Relaxed structures from a DFT study of interstitial H in amorphous InGaZnO4

They can include metastable forms and reference structures, such as a clean host or a free molecule. Learned potentials proposed many of the starting structures, and made any amorphous part.

A periodic cell (Ga24HIn24O96Zn24, charge +1), relaxed in r2SCAN:
169
Lattice="12.855 0 0 0 12.855 0 0 0 12.855" pbc="T T T"
O 5.48 7.559 0.153
O 8.309 7.551 0.371
O 0.864 7.752 0.41
In 2.885 7.984 0.402
O 11.133 8.519 0.351
O 2.975 10.038 0.565
Zn 4.76 10.828 0.868
In 7.967 11.57 0.932
O 0.822 4.073 0.98
Ga 5.871 0.775 1.143
Zn 11.247 10.341 1.147
O 0.185 11.006 1.054
Zn 8.011 3.401 1.177
Ga 6.704 8.592 1.237
In 5.146 5.823 1.325
Zn 0.709 0.474 1.492
Ga 10.348 1.04 1.494
In 11.664 4.12 1.474
Zn 9.878 7.206 1.514
Zn 2.394 3.098 1.592
O 9.9 2.862 1.718
O 4.36 1.698 1.796
O 6.641 4.562 1.931
O 11.309 6.05 1.926
Zn 12.821 7.151 1.935
O 3.483 6.957 2.091
O 7.958 9.772 2.122
O 6.213 12.083 2.103
O 2.284 12.253 2.098
O 7.025 1.943 2.179
O 5.298 9.493 2.251
O 11.862 0.617 2.444
O 9.139 12.786 2.384
O 3.719 4.324 2.54
O 6.314 7.051 2.836
In 1.382 10.54 2.783
O 1.585 1.86 2.906
In 5.424 3.096 3.015
O 10.593 10.492 3.009
O 0.363 8.595 3.211
In 3.282 0.678 3.364
Ga 2.964 5.711 3.405
O 9.837 7.801 3.369
O 8.924 4.89 3.459
Zn 4.658 8.166 3.538
Ga 9.123 9.452 3.483
Zn 7.875 0.818 3.56
O 11.852 3.755 3.592
O 1.177 6.099 3.639
Ga 7.199 5.622 3.662
In 6.204 10.796 3.739
O 2.785 9.389 3.847
Zn 10.883 12.336 3.844
Zn 9.906 3.123 3.878
Zn 11.81 9.453 4.179
In 0.004 1.892 4.321
O 12.841 11.21 4.34
Ga 1.74 7.928 4.361
H 7.502 3.186 4.532
O 4.366 12.043 4.458
O 4.439 2.032 4.616
O 6.209 4.319 4.62
Ga 0.069 4.912 4.575
O 10.777 1.465 4.71
In 9.911 6.207 4.709
O 8.139 2.474 4.802
O 3.482 6.921 4.752
O 8.047 9.878 4.894
O 7.05 12.537 4.925
O 5.384 9.361 5.094
O 1.059 3.571 5.311
O 7.873 6.654 5.344
Zn 3.688 10.404 5.268
O 11.803 6.004 5.523
In 5.338 0.532 5.822
O 10.984 8.917 5.802
O 0.778 0.675 5.88
Zn 4.848 3.646 5.868
O 10.082 11.889 5.852
Ga 0.607 11.741 5.989
O 1.237 8.082 6.112
Zn 8.187 11.497 6.09
In 7.008 8.495 6.178
O 2.221 10.979 6.405
O 9.49 4.748 6.535
Zn 10.533 0.907 6.552
O 3.496 4.722 6.58
Zn 12.286 7.677 6.602
Ga 10.77 10.448 6.787
In 7.92 2.905 6.884
In 3.91 6.771 6.905
O 5.808 2.32 6.99
Ga 1.907 3.831 6.952
Ga 8.011 5.809 7.099
O 5.963 6.927 7.23
Ga 1.985 9.367 7.212
O 3.844 9.04 7.427
O 12.413 11.002 7.388
O 8.739 1.101 7.472
Zn 11.359 5.154 7.484
O 7.134 10.371 7.475
O 11.789 1.807 7.678
O 0.589 4.838 7.74
O 4.693 12.698 7.663
Zn 0.823 1.167 7.847
O 2.461 2.29 7.821
O 8.36 7.395 7.997
O 7.395 4.409 8.216
O 11.57 6.995 8.193
In 5.108 10.726 8.214
O 9.793 10.054 8.276
In 4.387 1.878 8.581
O 2.842 6.791 8.682
O 1.227 9.151 8.82
Zn 6.717 7.265 9.073
In 10.055 8.03 9.08
Ga 8.222 10.642 9.144
Ga 11.435 2.652 9.233
Ga 8.6 1.043 9.302
O 11.183 4.465 9.332
O 1.009 12.586 9.25
In 1.128 5.914 9.412
In 12.684 10.552 9.554
In 3.119 8.61 9.747
Zn 2.755 12.088 9.722
O 3.799 10.562 9.842
O 6.947 1.684 9.852
O 4.748 3.477 9.945
O 6.484 11.228 9.855
O 9.848 2.137 10.023
O 8.966 12.221 10.015
O 5.369 8.229 10.071
O 0.064 2.161 10.202
In 6.799 3.848 10.223
O 4.064 0.69 10.329
O 8.226 9.144 10.302
O 11.277 9.087 10.519
O 6.66 5.966 10.609
O 1.894 4.464 10.73
O 11.825 12.037 10.84
Ga 11.158 5.498 10.858
O 12.668 6.575 10.916
O 9.741 6.682 10.912
In 6.058 0.059 10.985
Ga 0.3 0.465 10.986
Zn 6.303 9.59 11.038
Ga 3.557 3.956 11.271
Ga 5.051 6.77 11.348
O 0.884 9.698 11.318
O 3.227 7.316 11.362
Ga 10.151 12.317 11.476
O 1.944 12.396 11.73
Zn 9.769 2.805 11.844
Ga 12.587 8.258 11.837
In 0.612 3.288 11.918
Zn 8.169 6.014 11.921
In 9.525 8.877 11.91
O 8.133 3.967 12.047
Ga 3.284 0.788 12.096
O 11.297 4.101 12.133
O 4.604 5.1 12.253
O 2.903 2.554 12.401
O 10.103 0.964 12.533
Ga 1.506 10.808 12.62
O 7.215 0.433 12.668
O 0.256 1.319 12.677
O 9.707 10.945 12.688
O 4.672 12.64 12.747
O 6.548 10.149 12.802

A periodic cell (Ga24HIn24O96Zn24, charge +1), relaxed in HSE06:
169
Lattice="12.855 0 0 0 12.855 0 0 0 12.855" pbc="T T T"
O 5.582 7.53 0.141
O 8.329 7.555 0.311
O 11.127 8.532 0.334
O 0.841 7.725 0.417
In 2.84 7.96 0.385
O 2.987 10.005 0.534
Zn 4.759 10.796 0.827
In 7.993 11.596 0.924
O 0.795 4.063 0.974
Ga 6.752 8.675 1.101
O 0.181 10.989 1.072
Ga 5.882 0.753 1.158
Zn 8.004 3.39 1.177
Zn 11.233 10.342 1.15
In 5.228 5.845 1.346
Zn 0.678 0.476 1.499
Ga 10.326 1.062 1.519
In 11.646 4.134 1.473
Zn 9.874 7.238 1.497
Zn 2.366 3.128 1.619
O 9.893 2.88 1.716
O 4.373 1.671 1.8
O 11.287 6.057 1.908
O 6.651 4.529 1.954
O 3.53 6.961 2.037
Zn 12.826 7.132 1.965
O 8.058 9.745 1.974
O 6.268 12.073 2.121
O 2.25 12.241 2.096
O 7.018 1.926 2.196
O 5.381 9.48 2.22
O 9.129 12.803 2.409
O 11.842 0.629 2.452
O 3.721 4.316 2.551
In 1.337 10.55 2.809
O 1.569 1.859 2.916
In 5.418 3.083 3.004
O 6.25 6.941 2.974
O 10.568 10.493 3.01
O 0.339 8.6 3.233
In 3.26 0.677 3.322
Ga 2.994 5.744 3.354
O 9.78 7.801 3.361
Ga 9.087 9.458 3.44
Zn 4.687 8.157 3.506
Zn 7.832 0.797 3.589
O 11.867 3.766 3.576
O 8.925 4.868 3.558
O 1.208 6.107 3.556
In 6.144 10.814 3.749
Ga 7.197 5.573 3.777
O 2.767 9.38 3.788
Zn 10.872 12.34 3.845
Zn 9.906 3.147 3.94
Zn 11.775 9.456 4.174
In 12.851 1.919 4.334
O 12.805 11.223 4.344
Ga 1.73 7.933 4.358
O 4.315 12.031 4.416
Ga 0.091 4.944 4.517
O 4.401 2.008 4.598
H 7.469 3.158 4.602
O 10.779 1.494 4.724
O 6.2 4.229 4.651
In 9.966 6.239 4.705
O 3.449 6.93 4.732
O 7.963 9.875 4.814
O 8.106 2.452 4.885
O 6.973 12.549 4.973
O 5.342 9.365 5.07
Zn 3.639 10.381 5.229
O 1.023 3.603 5.323
O 11.919 6.163 5.367
O 7.887 6.609 5.421
In 5.21 0.492 5.82
Zn 4.758 3.632 5.83
O 10.969 8.949 5.807
O 10.044 11.887 5.849
O 0.74 0.684 5.881
Ga 0.573 11.755 5.987
O 1.276 8.119 6.122
In 6.954 8.454 6.13
Zn 8.147 11.464 6.069
O 2.188 10.993 6.357
O 9.781 4.927 6.503
Zn 10.503 0.925 6.555
O 3.462 4.742 6.582
Zn 12.3 7.717 6.575
Ga 10.761 10.47 6.792
In 7.68 2.699 6.93
In 3.846 6.797 6.875
O 5.637 2.284 7.021
Ga 1.881 3.853 6.951
Ga 8.26 5.74 7.125
O 5.854 7.023 7.207
Ga 1.983 9.417 7.228
O 3.832 9.103 7.439
O 12.399 11.019 7.403
O 8.714 1.041 7.508
Zn 11.47 5.212 7.518
O 7.124 10.327 7.457
O 11.767 1.781 7.71
O 4.62 12.673 7.666
O 2.414 2.308 7.821
O 0.615 4.873 7.784
Zn 0.797 1.151 7.858
O 7.512 4.334 8.144
O 8.361 7.312 8.063
O 11.613 7.065 8.191
In 5.122 10.729 8.202
O 9.777 10.04 8.259
In 4.28 1.865 8.622
O 2.825 6.827 8.67
O 1.292 9.245 8.861
Zn 6.649 7.18 8.999
In 10.058 8.027 9.072
Ga 8.237 10.645 9.134
Ga 11.447 2.665 9.244
Ga 8.643 1.026 9.338
O 1.047 12.584 9.271
O 11.212 4.472 9.351
In 1.181 5.91 9.465
In 12.684 10.554 9.578
In 3.179 8.614 9.731
O 6.514 11.273 9.813
Zn 2.775 12.036 9.772
O 6.985 1.68 9.852
O 3.878 10.548 9.881
O 9.874 2.133 10.041
O 4.763 3.444 9.975
O 9.002 12.209 10.031
O 5.393 8.192 10.076
O 0.077 2.168 10.21
In 6.82 3.815 10.209
O 8.241 9.175 10.309
O 4.079 0.679 10.357
O 11.273 9.092 10.505
O 6.65 5.907 10.564
O 1.928 4.457 10.766
O 11.843 12.056 10.834
Ga 11.183 5.503 10.865
O 12.688 6.584 10.914
O 9.771 6.683 10.895
In 6.068 0.061 10.987
Ga 0.329 0.468 10.978
Zn 6.315 9.608 10.969
Ga 3.592 3.949 11.317
Ga 5.077 6.76 11.358
O 3.259 7.334 11.361
O 0.846 9.712 11.356
Ga 10.181 12.328 11.488
O 1.967 12.382 11.749
Ga 12.576 8.261 11.844
Zn 9.784 2.812 11.854
In 0.62 3.282 11.924
Zn 8.18 6.017 11.857
In 9.54 8.898 11.892
O 8.134 3.959 12.029
Ga 3.294 0.781 12.126
O 11.313 4.106 12.139
O 4.617 5.119 12.284
O 2.928 2.547 12.425
O 10.107 0.964 12.556
Ga 1.508 10.805 12.647
O 7.21 0.431 12.668
O 0.298 1.314 12.663
O 6.535 10.201 12.737
O 9.722 10.962 12.683
O 4.687 12.634 12.759

A periodic cell (Ga24HIn24O96Zn24, charge +1), relaxed in r2SCAN:
169
Lattice="12.855 0 0 0 12.855 0 0 0 12.855" pbc="T T T"
O 5.498 7.53 0.187
O 8.233 7.452 0.4
O 0.78 7.664 0.375
In 2.77 7.922 0.433
O 11.231 8.614 0.364
O 2.946 9.99 0.613
Zn 8.016 3.017 0.89
Zn 4.716 10.814 0.887
In 7.965 11.608 0.919
O 0.851 4.02 1.004
O 0.197 11.015 1.029
Ga 6.69 8.682 1.114
Zn 11.223 10.445 1.125
Ga 5.815 0.755 1.163
In 5.145 5.819 1.384
Zn 0.732 0.485 1.465
Ga 10.364 1.017 1.454
In 11.692 4.137 1.479
Zn 2.487 3.113 1.601
O 6.763 4.461 1.636
O 9.909 2.841 1.733
O 4.378 1.749 1.846
O 11.112 6.029 1.847
Zn 12.341 7.456 1.754
Zn 9.341 6.76 1.853
O 8.05 9.722 1.97
O 3.445 6.943 2.097
O 6.172 12.035 2.072
O 2.285 12.258 2.103
O 7.022 1.887 2.16
H 7.505 4.856 2.178
O 5.352 9.466 2.261
O 9.114 12.803 2.341
O 11.875 0.574 2.359
O 3.857 4.334 2.585
In 1.354 10.533 2.763
O 1.606 1.89 2.905
O 6.102 6.893 3.016
O 10.588 10.532 3.006
In 5.574 3.078 3.115
O 8.628 5.37 3.237
O 0.291 8.579 3.164
In 3.279 0.694 3.364
Ga 3.014 5.696 3.444
O 9.906 7.86 3.42
Ga 9.111 9.485 3.432
Zn 4.585 8.193 3.532
Zn 7.961 0.863 3.619
O 11.805 3.76 3.621
O 1.234 6.043 3.686
O 2.728 9.354 3.819
In 6.158 10.828 3.76
Zn 11.002 12.315 3.835
Zn 10.024 2.899 3.886
Ga 7.044 5.834 4.148
Zn 11.766 9.431 4.18
Ga 1.662 7.874 4.306
O 12.833 11.205 4.344
In 0.113 1.884 4.376
O 4.325 12.04 4.449
O 4.441 2.034 4.627
Ga 0.076 4.915 4.575
O 10.977 1.301 4.721
O 8.345 2.468 4.658
O 6.141 4.351 4.743
In 9.947 6.216 4.704
O 3.481 6.94 4.769
O 7.969 9.891 4.812
O 7.008 12.561 4.925
O 5.324 9.399 5.109
Zn 3.62 10.397 5.237
O 1.03 3.57 5.358
O 11.864 6.079 5.474
O 7.928 6.742 5.54
In 5.282 0.503 5.839
O 10.981 8.94 5.83
O 0.938 0.646 5.876
Zn 4.726 3.617 5.903
O 10.03 11.87 5.894
Ga 0.604 11.734 5.994
O 1.232 8.077 6.087
Zn 8.153 11.504 6.07
In 6.934 8.559 6.224
O 9.644 4.846 6.429
O 2.205 10.957 6.412
Zn 10.497 0.891 6.557
In 7.795 2.876 6.577
O 3.432 4.749 6.604
Zn 12.285 7.711 6.628
Ga 10.748 10.455 6.819
In 3.853 6.804 6.895
O 5.744 2.303 6.986
Ga 1.876 3.832 6.999
Ga 8.248 5.775 7.23
O 5.882 7.011 7.227
Ga 1.975 9.345 7.207
O 8.693 1.145 7.386
O 12.391 11.044 7.397
Zn 11.42 5.18 7.483
O 3.823 9.051 7.476
O 7.129 10.361 7.481
O 11.825 1.803 7.617
O 4.654 12.675 7.683
Zn 0.85 1.142 7.832
O 2.465 2.298 7.846
O 0.566 4.825 7.806
O 7.5 4.31 8.103
O 11.515 7.015 8.182
O 8.347 7.322 8.178
In 5.088 10.709 8.227
O 9.781 10.028 8.305
In 4.38 1.86 8.605
O 2.849 6.801 8.707
O 1.196 9.127 8.804
Zn 6.606 7.175 9.048
Ga 8.585 1.06 9.203
Ga 11.459 2.657 9.166
In 10.051 8.043 9.162
Ga 8.236 10.633 9.185
O 1.025 12.583 9.245
O 11.101 4.456 9.318
In 1.177 5.904 9.458
In 12.687 10.552 9.545
Zn 2.761 12.069 9.727
O 6.932 1.645 9.808
In 3.086 8.618 9.788
O 6.483 11.212 9.85
O 4.767 3.471 9.944
O 3.808 10.551 9.885
O 9.899 2.054 9.951
O 8.949 12.244 9.972
In 6.839 3.795 10.119
O 5.356 8.188 10.113
O 0.066 2.175 10.18
O 4.074 0.674 10.34
O 8.276 9.175 10.406
O 11.299 9.099 10.541
O 6.629 5.889 10.596
O 1.933 4.444 10.749
O 11.825 12.038 10.819
Ga 11.171 5.485 10.852
O 12.663 6.576 10.873
In 6.067 0.045 10.988
Ga 0.298 0.47 10.954
O 9.757 6.671 10.987
Zn 6.319 9.565 11.008
Ga 3.599 3.942 11.293
O 0.955 9.686 11.287
Ga 5.036 6.747 11.389
O 3.211 7.304 11.393
Ga 10.137 12.318 11.425
Zn 9.88 2.787 11.73
O 1.95 12.382 11.718
Ga 12.599 8.283 11.789
In 0.639 3.276 11.923
O 8.181 3.868 11.925
Zn 8.151 5.943 11.883
In 9.539 8.793 12.047
Ga 3.276 0.777 12.089
O 11.348 4.083 12.118
O 4.59 5.097 12.312
O 2.939 2.543 12.416
O 10.088 0.965 12.494
O 0.28 1.31 12.642
Ga 1.524 10.799 12.611
O 7.186 0.499 12.678
O 9.692 10.968 12.663
O 6.496 10.202 12.76
O 4.651 12.633 12.763

A periodic cell (Ga24HIn24O96Zn24, charge +1), relaxed in HSE06:
169
Lattice="12.855 0 0 0 12.855 0 0 0 12.855" pbc="T T T"
O 5.553 7.501 0.191
O 11.234 8.625 0.349
O 8.26 7.455 0.385
O 0.769 7.639 0.358
In 2.742 7.917 0.419
O 2.964 9.971 0.584
Zn 8.009 3.04 0.908
Zn 4.726 10.797 0.871
In 7.959 11.607 0.909
O 0.829 3.994 1
O 0.208 10.982 1.043
Ga 6.712 8.698 1.077
Zn 11.216 10.456 1.119
Ga 5.812 0.744 1.167
Ga 10.327 1.009 1.435
In 5.149 5.821 1.389
Zn 0.709 0.483 1.476
In 11.682 4.142 1.476
Zn 2.465 3.111 1.615
O 9.913 2.838 1.728
O 6.759 4.468 1.658
Zn 12.339 7.46 1.747
O 11.11 6.028 1.836
O 4.37 1.732 1.855
Zn 9.342 6.765 1.867
O 8.08 9.717 1.923
O 3.447 6.945 2.067
O 6.168 12.023 2.069
O 2.258 12.247 2.121
O 6.993 1.898 2.164
H 7.487 4.871 2.201
O 11.831 0.52 2.301
O 5.391 9.451 2.256
O 9.072 12.813 2.321
O 3.845 4.339 2.591
In 1.325 10.537 2.786
O 1.596 1.876 2.932
O 10.576 10.539 3.005
In 5.541 3.073 3.111
O 6.038 6.823 3.078
O 0.278 8.581 3.175
In 3.273 0.682 3.349
O 8.619 5.392 3.26
Ga 3.017 5.722 3.426
O 9.888 7.873 3.436
Ga 9.096 9.498 3.414
Zn 4.585 8.193 3.519
Zn 7.937 0.867 3.619
O 11.828 3.755 3.61
O 1.239 6.052 3.673
O 2.71 9.35 3.796
In 6.135 10.836 3.758
Zn 11.045 12.316 3.825
Zn 10.065 2.87 3.892
Ga 7.036 5.803 4.183
Zn 11.743 9.433 4.173
Ga 1.651 7.879 4.313
In 0.157 1.909 4.44
O 12.826 11.21 4.363
O 4.31 12.042 4.439
O 4.425 2.02 4.622
Ga 0.069 4.935 4.554
O 11.042 1.288 4.72
O 8.398 2.434 4.69
In 9.93 6.243 4.722
O 6.17 4.287 4.756
O 3.458 6.948 4.769
O 7.936 9.892 4.78
O 6.976 12.564 4.931
O 5.308 9.408 5.091
Zn 3.598 10.396 5.211
O 1.02 3.609 5.38
O 11.864 6.109 5.432
O 7.907 6.737 5.566
In 5.249 0.496 5.835
O 10.981 8.966 5.834
O 0.951 0.636 5.905
Zn 4.717 3.604 5.9
O 10.013 11.874 5.918
Zn 8.139 11.492 6.05
Ga 0.597 11.73 6.014
O 1.234 8.092 6.093
In 6.899 8.562 6.201
O 9.683 4.891 6.43
O 2.193 10.941 6.397
Zn 10.492 0.903 6.552
In 7.751 2.844 6.568
O 3.442 4.758 6.605
Zn 12.275 7.721 6.609
Ga 10.745 10.468 6.832
In 3.844 6.809 6.885
O 5.717 2.281 6.993
Ga 1.882 3.861 7.012
Ga 8.28 5.76 7.244
O 5.855 7.041 7.217
Ga 1.984 9.345 7.22
O 8.695 1.167 7.395
O 12.386 11.045 7.42
Zn 11.44 5.205 7.498
O 3.83 9.064 7.477
O 7.109 10.342 7.47
O 11.83 1.81 7.62
O 4.638 12.67 7.672
O 0.59 4.854 7.832
Zn 0.854 1.148 7.855
O 2.464 2.323 7.852
O 7.503 4.289 8.078
O 11.499 7.043 8.166
O 8.347 7.279 8.22
In 5.096 10.722 8.22
O 9.755 10.01 8.289
In 4.359 1.856 8.609
O 2.85 6.813 8.697
O 1.245 9.171 8.833
Zn 6.588 7.148 9.034
Ga 8.597 1.067 9.205
Ga 11.465 2.661 9.166
In 10.045 8.045 9.159
Ga 8.242 10.638 9.184
O 11.115 4.457 9.319
O 1.044 12.581 9.261
In 1.217 5.896 9.487
In 12.699 10.55 9.563
O 6.953 1.648 9.827
In 3.135 8.611 9.772
O 6.498 11.237 9.837
Zn 2.775 12.047 9.757
O 9.906 2.067 9.943
O 3.844 10.539 9.881
O 4.773 3.449 9.958
O 8.97 12.248 9.953
In 6.84 3.786 10.109
O 5.373 8.173 10.125
O 0.063 2.173 10.186
O 4.086 0.672 10.341
O 8.287 9.195 10.417
O 11.297 9.099 10.525
O 6.622 5.863 10.588
O 1.945 4.436 10.774
Ga 11.188 5.49 10.844
O 12.675 6.585 10.849
O 11.83 12.044 10.812
Ga 0.309 0.464 10.95
In 6.072 0.055 10.987
O 9.777 6.674 10.98
Zn 6.33 9.58 10.981
Ga 3.613 3.93 11.311
O 0.926 9.701 11.31
Ga 5.052 6.745 11.403
O 3.235 7.324 11.395
Ga 10.143 12.321 11.416
Zn 9.88 2.8 11.72
O 1.968 12.368 11.725
Ga 12.593 8.287 11.781
In 0.637 3.268 11.923
O 8.176 3.866 11.923
Zn 8.161 5.948 11.857
In 9.55 8.796 12.04
Ga 3.28 0.775 12.089
O 11.36 4.09 12.113
O 4.586 5.104 12.322
O 2.959 2.537 12.426
O 10.081 0.971 12.476
O 0.328 1.303 12.628
Ga 1.532 10.796 12.627
O 7.175 0.48 12.68
O 6.49 10.207 12.743
O 9.691 10.978 12.653
O 4.656 12.641 12.761

A periodic cell (Ga24HIn24O96Zn24, charge +1), relaxed in r2SCAN:
169
Lattice="12.855 0 0 0 12.855 0 0 0 12.855" pbc="T T T"
O 5.467 7.521 0.177
O 0.855 7.683 0.34
O 8.286 7.406 0.41
In 2.862 7.93 0.442
O 11.261 8.58 0.355
O 2.972 9.999 0.593
O 0.885 4.019 0.946
Zn 4.747 10.818 0.89
In 7.945 11.539 0.931
O 0.206 10.981 1.032
Ga 5.868 0.765 1.139
Zn 7.995 3.352 1.141
Zn 11.225 10.439 1.115
In 5.153 5.774 1.35
Ga 6.655 8.566 1.271
In 11.758 3.951 1.42
Zn 0.71 0.481 1.465
Ga 10.298 1.005 1.468
Zn 2.494 3.092 1.587
O 9.914 2.857 1.732
Zn 12.421 7.59 1.707
O 4.384 1.731 1.811
O 11.242 6.001 1.805
Zn 9.266 6.732 1.917
O 6.689 4.556 1.973
O 8.035 9.679 2.018
O 7.04 1.909 2.137
O 3.497 6.924 2.123
O 6.17 12.045 2.077
O 2.272 12.26 2.09
O 11.842 0.582 2.348
O 5.303 9.496 2.3
O 9.098 12.768 2.374
O 3.788 4.305 2.585
H 11.198 5.829 2.757
O 6.328 7.072 2.822
In 1.369 10.539 2.774
O 1.584 1.876 2.895
O 10.612 10.522 3.005
In 5.544 3.077 3.101
O 0.3 8.579 3.192
In 3.291 0.689 3.335
O 8.964 5.3 3.315
O 9.97 7.837 3.395
Ga 9.144 9.467 3.438
Ga 3.025 5.681 3.47
Zn 7.954 0.901 3.621
O 11.813 3.846 3.573
Zn 4.654 8.158 3.559
Ga 7.153 5.645 3.734
O 1.248 6.05 3.748
O 2.736 9.35 3.825
In 6.175 10.834 3.765
Zn 10.954 12.34 3.832
Zn 9.98 3.07 3.892
Zn 11.789 9.457 4.214
Ga 1.694 7.874 4.317
In 0.099 1.866 4.378
O 12.85 11.2 4.356
O 4.328 12.037 4.443
O 4.429 2.024 4.613
Ga 0.079 4.916 4.637
O 10.947 1.372 4.702
O 8.336 2.5 4.672
O 6.123 4.424 4.694
O 3.549 6.932 4.777
O 8.017 9.885 4.827
In 9.85 6.397 4.945
O 7.022 12.56 4.921
O 5.351 9.397 5.125
Zn 3.638 10.393 5.229
O 1.013 3.537 5.364
O 7.783 6.727 5.374
O 11.825 6.055 5.519
In 5.292 0.507 5.824
O 10.953 8.885 5.832
O 0.897 0.633 5.903
Zn 4.773 3.634 5.873
O 10.054 11.868 5.874
Ga 0.625 11.712 6.012
O 1.242 8.076 6.084
Zn 8.165 11.505 6.067
In 6.96 8.54 6.199
O 2.232 10.938 6.432
Zn 10.486 0.912 6.532
O 9.48 4.937 6.524
In 7.824 2.914 6.604
O 3.433 4.723 6.576
Zn 12.322 7.691 6.651
Ga 10.74 10.435 6.806
In 3.925 6.75 6.916
O 5.753 2.299 6.961
Ga 1.876 3.814 7.003
Ga 7.888 5.833 7.138
Ga 2.018 9.313 7.213
O 5.979 6.899 7.279
O 8.698 1.16 7.399
O 12.398 10.979 7.38
Zn 11.317 5.187 7.509
O 3.867 8.997 7.467
O 7.139 10.359 7.478
O 11.79 1.79 7.643
O 4.679 12.666 7.672
O 0.554 4.834 7.758
Zn 0.82 1.145 7.856
O 2.452 2.282 7.859
O 8.35 7.396 8.047
O 7.387 4.317 8.119
O 11.554 7.011 8.212
In 5.1 10.698 8.223
O 9.792 10.037 8.311
In 4.39 1.853 8.581
O 2.861 6.779 8.696
O 1.205 9.094 8.797
Zn 6.728 7.301 9.125
In 10.043 8.03 9.13
Ga 8.573 1.063 9.216
Ga 11.425 2.635 9.196
Ga 8.229 10.62 9.182
O 0.997 12.551 9.246
O 11.137 4.444 9.331
In 1.147 5.911 9.407
In 12.687 10.539 9.532
Zn 2.749 12.073 9.712
O 6.922 1.654 9.826
In 3.095 8.599 9.785
O 3.785 10.545 9.847
O 4.755 3.469 9.915
O 6.479 11.179 9.866
O 9.847 2.097 9.987
O 8.939 12.238 9.972
In 6.812 3.815 10.139
O 5.366 8.212 10.114
O 0.06 2.137 10.164
O 4.068 0.663 10.319
O 8.27 9.134 10.386
O 11.301 9.074 10.534
O 6.657 5.923 10.592
O 1.928 4.445 10.695
O 11.803 12.016 10.829
Ga 11.173 5.475 10.855
O 12.676 6.553 10.886
In 6.064 0.032 10.977
Ga 0.277 0.442 10.972
O 9.757 6.662 10.955
Zn 6.316 9.565 11.069
Ga 3.587 3.941 11.255
O 0.956 9.7 11.268
Ga 5.048 6.743 11.368
O 3.223 7.291 11.386
Ga 10.115 12.301 11.44
O 1.938 12.389 11.724
Zn 9.774 2.778 11.797
Ga 12.634 8.274 11.756
In 0.667 3.258 11.865
Zn 8.164 5.937 11.898
O 8.134 3.913 12.021
In 9.55 8.76 12.034
Ga 3.287 0.772 12.076
O 11.322 4.069 12.125
O 4.614 5.072 12.267
O 2.923 2.539 12.377
O 10.082 0.949 12.504
O 0.252 1.321 12.647
Ga 1.536 10.791 12.609
O 7.213 0.394 12.657
O 9.693 10.925 12.669
O 4.665 12.637 12.748
O 6.505 10.119 12.83
